Relaxed structures from a DFT study of the step H2 → H* + H* (H2 dissociates at a bond to H) on bare Ru(0001)

They can include metastable forms, forms that only their symmetry keeps from distorting, and reference structures, such as a clean host or a free molecule. Many lattices were held, and may come from another functional. Learned potentials proposed many of the starting structures, and made any amorphous part.

A slab (2 H and 64 Ru atoms), relaxed in r2SCAN+rVV10 with the first 32 atoms held:
66
Lattice="10.788 0 0 -5.394 9.3427 0 0 0 17" pbc="T T F"
Ru 0 1.557 4.75
Ru 2.697 1.557 4.75
Ru 5.394 1.557 4.75
Ru 8.091 1.557 4.75
Ru -1.348 3.893 4.75
Ru 1.348 3.893 4.75
Ru 4.045 3.893 4.75
Ru 6.743 3.893 4.75
Ru -2.697 6.228 4.75
Ru 0 6.228 4.75
Ru 2.697 6.228 4.75
Ru 5.394 6.228 4.75
Ru -4.045 8.564 4.75
Ru -1.348 8.564 4.75
Ru 1.348 8.564 4.75
Ru 4.045 8.564 4.75
Ru 1.348 0.779 6.876
Ru 4.045 0.779 6.876
Ru 6.743 0.779 6.876
Ru 9.44 0.779 6.876
Ru 0 3.114 6.876
Ru 2.697 3.114 6.876
Ru 5.394 3.114 6.876
Ru 8.091 3.114 6.876
Ru -1.348 5.45 6.876
Ru 1.348 5.45 6.876
Ru 4.045 5.45 6.876
Ru 6.743 5.45 6.876
Ru -2.697 7.786 6.876
Ru 0 7.786 6.876
Ru 2.697 7.786 6.876
Ru 5.394 7.786 6.876
Ru 0.008 1.547 8.998
Ru 2.7 1.555 8.988
Ru 5.401 1.552 9.004
Ru 8.104 1.556 8.992
Ru -1.341 3.889 9.008
Ru 1.356 3.888 9.009
Ru 4.054 3.889 8.995
Ru 6.752 3.887 8.996
Ru -2.692 6.227 8.988
Ru 0.007 6.218 8.999
Ru 2.709 6.226 8.991
Ru 5.402 6.224 9.005
Ru -4.036 8.559 9.004
Ru -1.339 8.56 9.004
Ru 1.355 8.559 9.002
Ru 4.053 8.561 9
Ru 1.355 0.776 11.045
Ru 9.441 0.775 11.047
Ru 2.716 3.106 11.045
Ru 5.397 3.125 11.046
Ru 8.083 3.107 11.048
Ru 4.047 5.446 11.044
Ru 6.748 5.444 11.044
Ru -2.699 7.778 11.047
Ru 2.711 7.778 11.047
Ru 5.397 7.783 11.047
Ru 4.035 0.785 11.067
Ru 6.762 0.786 11.065
Ru 0.006 3.094 11.07
Ru -1.358 5.456 11.069
Ru 1.369 5.456 11.066
Ru 0.005 7.778 11.067
H 5.394 0.007 12.132
H 0 4.671 12.129

A slab (2 H and 64 Ru atoms), relaxed in rev-vdW-DF2 with the first 32 atoms held:
66
Lattice="10.788 0 0 -5.394 9.3427 0 0 0 17" pbc="T T F"
Ru 0 1.557 4.75
Ru 2.697 1.557 4.75
Ru 5.394 1.557 4.75
Ru 8.091 1.557 4.75
Ru -1.348 3.893 4.75
Ru 1.348 3.893 4.75
Ru 4.045 3.893 4.75
Ru 6.743 3.893 4.75
Ru -2.697 6.228 4.75
Ru 0 6.228 4.75
Ru 2.697 6.228 4.75
Ru 5.394 6.228 4.75
Ru -4.045 8.564 4.75
Ru -1.348 8.564 4.75
Ru 1.348 8.564 4.75
Ru 4.045 8.564 4.75
Ru 1.348 0.779 6.876
Ru 4.045 0.779 6.876
Ru 6.743 0.779 6.876
Ru 9.44 0.779 6.876
Ru 0 3.114 6.876
Ru 2.697 3.114 6.876
Ru 5.394 3.114 6.876
Ru 8.091 3.114 6.876
Ru -1.348 5.45 6.876
Ru 1.348 5.45 6.876
Ru 4.045 5.45 6.876
Ru 6.743 5.45 6.876
Ru -2.697 7.786 6.876
Ru 0 7.786 6.876
Ru 2.697 7.786 6.876
Ru 5.394 7.786 6.876
Ru 0.006 1.548 9.003
Ru 2.698 1.556 8.994
Ru 5.4 1.554 9.01
Ru 8.102 1.557 8.998
Ru -1.343 3.891 9.013
Ru 1.355 3.889 9.014
Ru 4.052 3.89 9.001
Ru 6.75 3.889 9.002
Ru -2.694 6.228 8.994
Ru 0.005 6.22 9.005
Ru 2.707 6.227 8.997
Ru 5.4 6.225 9.01
Ru -4.038 8.561 9.009
Ru -1.342 8.56 9.009
Ru 1.354 8.56 9.008
Ru 4.051 8.562 9.006
Ru 1.353 0.777 11.062
Ru 4.033 0.786 11.082
Ru 6.761 0.786 11.08
Ru 9.44 0.776 11.062
Ru 0.005 3.094 11.084
Ru 2.714 3.107 11.063
Ru 5.396 3.125 11.062
Ru 8.082 3.108 11.065
Ru 4.046 5.447 11.06
Ru 6.746 5.446 11.06
Ru -1.361 5.458 11.085
Ru 1.368 5.458 11.081
Ru -2.699 7.779 11.063
Ru 0.004 7.777 11.082
Ru 2.709 7.779 11.063
Ru 5.396 7.784 11.063
H 5.393 0.007 12.166
H 0 4.671 12.162

A slab (2 H and 64 Ru atoms), relaxed in PBEsol with the first 32 atoms held:
66
Lattice="10.788 0 0 -5.394 9.3427 0 0 0 17" pbc="T T F"
Ru 0 1.557 4.75
Ru 2.697 1.557 4.75
Ru 5.394 1.557 4.75
Ru 8.091 1.557 4.75
Ru -1.348 3.893 4.75
Ru 1.348 3.893 4.75
Ru 4.045 3.893 4.75
Ru 6.743 3.893 4.75
Ru -2.697 6.228 4.75
Ru 0 6.228 4.75
Ru 2.697 6.228 4.75
Ru 5.394 6.228 4.75
Ru -4.045 8.564 4.75
Ru -1.348 8.564 4.75
Ru 1.348 8.564 4.75
Ru 4.045 8.564 4.75
Ru 1.348 0.779 6.876
Ru 4.045 0.779 6.876
Ru 6.743 0.779 6.876
Ru 9.44 0.779 6.876
Ru 0 3.114 6.876
Ru 2.697 3.114 6.876
Ru 5.394 3.114 6.876
Ru 8.091 3.114 6.876
Ru -1.348 5.45 6.876
Ru 1.348 5.45 6.876
Ru 4.045 5.45 6.876
Ru 6.743 5.45 6.876
Ru -2.697 7.786 6.876
Ru 0 7.786 6.876
Ru 2.697 7.786 6.876
Ru 5.394 7.786 6.876
Ru 0.008 1.548 8.979
Ru 2.698 1.555 8.971
Ru 5.401 1.554 8.984
Ru 8.104 1.557 8.973
Ru -1.343 3.89 8.987
Ru 1.356 3.889 8.989
Ru 4.053 3.889 8.977
Ru 6.75 3.888 8.978
Ru -2.694 6.228 8.97
Ru 0.006 6.219 8.979
Ru 2.708 6.228 8.973
Ru 5.402 6.224 8.985
Ru -4.037 8.56 8.984
Ru -1.341 8.559 8.983
Ru 1.356 8.559 8.982
Ru 4.051 8.561 8.982
Ru 1.353 0.777 11.011
Ru 4.035 0.784 11.028
Ru 6.758 0.785 11.026
Ru 9.439 0.777 11.011
Ru 0.005 3.098 11.032
Ru 2.714 3.107 11.012
Ru 5.396 3.125 11.01
Ru 8.082 3.108 11.013
Ru 4.046 5.447 11.008
Ru 6.745 5.445 11.008
Ru -1.359 5.457 11.032
Ru 1.366 5.457 11.029
Ru -2.7 7.779 11.012
Ru 0.004 7.78 11.029
Ru 2.709 7.779 11.012
Ru 5.396 7.783 11.011
H 5.393 0.007 12.091
H 0 4.671 12.088
